Relaxed structures: Fm-3m La(111) on P63/mmc Zr(0001)

3 cells of La(111) on 4 of Zr(0001), with [11-2] along [11-20]; the film is strained by +0.6% and +0.6% in the plane and −0.4% along its normal. The learned potential PET-MAD placed the film on the substrate, for up to three pairs of terminations. DFT then relaxed up to 6 Å on each side of the interface, with the rest of the substrate held and the rest of the film rigid, and the same atoms of each slab alone.

The interface (La12Zr20), relaxed in r2SCAN+rVV10:
32
Lattice="6.4726 0 0 -3.2363 5.6055 0 0 0 34.56" pbc="T T F"
Zr 1.607 0.934 6.537
Zr 4.843 0.934 6.537
Zr -0.012 3.737 6.537
Zr 3.225 3.737 6.537
Zr 0.001 1.866 8.964
Zr 3.237 1.866 8.964
Zr -1.617 4.669 8.964
Zr 1.619 4.669 8.964
Zr 1.618 0.934 11.572
Zr 4.854 0.934 11.572
Zr 0 3.737 11.572
Zr 3.236 3.737 11.572
Zr 3.23 1.863 14.144
Zr 1.597 4.692 14.148
Zr 0.038 1.887 14.158
Zr -1.636 4.655 14.168
Zr 4.92 1.011 16.596
Zr 3.14 3.713 16.611
Zr 1.668 0.897 16.671
Zr 0.007 3.785 16.681
La 4.085 0.335 19.494
La 0.892 2.204 19.466
La -2.338 4.116 19.519
La -0.384 0.682 22.246
La 2.814 2.53 22.262
La -0.379 4.363 22.611
La 3.817 0.781 25.525
La 0.581 2.649 25.525
La 3.817 4.518 25.525
La 5.971 0.775 28.3
La 2.734 2.643 28.3
La -0.502 4.512 28.3

The strained slab of Fm-3m La(111) alone (La12), relaxed in r2SCAN+rVV10:
12
Lattice="6.4726 0 0 -3.2363 5.6055 0 0 0 21.6" pbc="T T F"
La 0.629 2.728 6.204
La -2.658 4.607 6.232
La 3.852 0.9 6.258
La -0.456 0.887 9.089
La 2.741 2.748 9.095
La -0.47 4.582 9.059
La 3.835 0.814 12.302
La 0.599 2.683 12.302
La 3.835 4.551 12.302
La 5.989 0.808 15.078
La 2.753 2.677 15.078
La -0.484 4.545 15.078
